Relaxed surfaces of Ga4As3N (P-43m)

Miller indices refer to the conventional cell with roughly a = 5.4 Å. A slab's termination, or an adsorbate's site, needn't be the most stable one. Unless it was free, the lattice is the bulk crystal's, which may come from another functional.

A (110) slab (6 As, 8 Ga and 2 N atoms), relaxed in RPBE with the first 8 atoms held:
16
Lattice="5.4999 0 0 0 7.7781 0 0 0 19.9853" pbc="T T F"
Ga 1.225 3.889 8.703
As 2.75 1.945 8.915
As 2.75 5.834 8.915
Ga 1.225 0 9.126
N 0 0 10.859
Ga 4.275 1.733 10.859
As 0 3.889 10.859
Ga 4.275 6.045 10.859
As 0.365 0 6.721
N 5.425 3.889 7.236
Ga 4.614 2.123 7.276
Ga 4.614 5.655 7.276
Ga 1.47 0 12.19
Ga 1.937 3.889 12.345
As 2.927 1.781 13.03
As 2.927 5.997 13.03

A (110) slab (6 As, 8 Ga and 2 N atoms), relaxed in RPBE with the first 8 atoms held:
16
Lattice="5.4999 0 0 0 7.7781 0 0 0 19.9853" pbc="T T F"
As 0.365 0 5.471
Ga 4.614 2.123 6.026
N 5.425 3.889 5.986
Ga 4.614 5.655 6.026
Ga 1.225 3.889 7.453
As 2.75 1.945 7.665
As 2.75 5.834 7.665
Ga 1.225 0 7.876
N 5.481 0 9.564
Ga 4.263 1.709 9.747
As 0.054 3.889 9.673
Ga 4.263 6.069 9.747
Ga 1.433 0 10.928
Ga 1.968 3.889 11.166
As 2.889 1.748 11.869
As 2.889 6.03 11.869

A (110) slab (6 As, 8 Ga and 2 N atoms), relaxed in RPBE with the first 8 atoms held:
16
Lattice="5.4999 0 0 0 7.7781 0 0 0 19.9853" pbc="T T F"
As 2.927 1.781 5.705
As 2.927 5.997 5.705
Ga 1.937 3.889 6.39
Ga 1.47 0 6.545
N 0 0 7.876
Ga 4.275 1.733 7.876
As 0 3.889 7.876
Ga 4.275 6.045 7.876
Ga 1.127 7.777 9.7
As 2.748 1.89 9.897
As 2.748 5.884 9.896
Ga 1.299 3.887 10.002
Ga 4.637 2.14 11.492
N 5.464 3.887 11.475
Ga 4.636 5.633 11.491
As 0.334 7.775 12.101
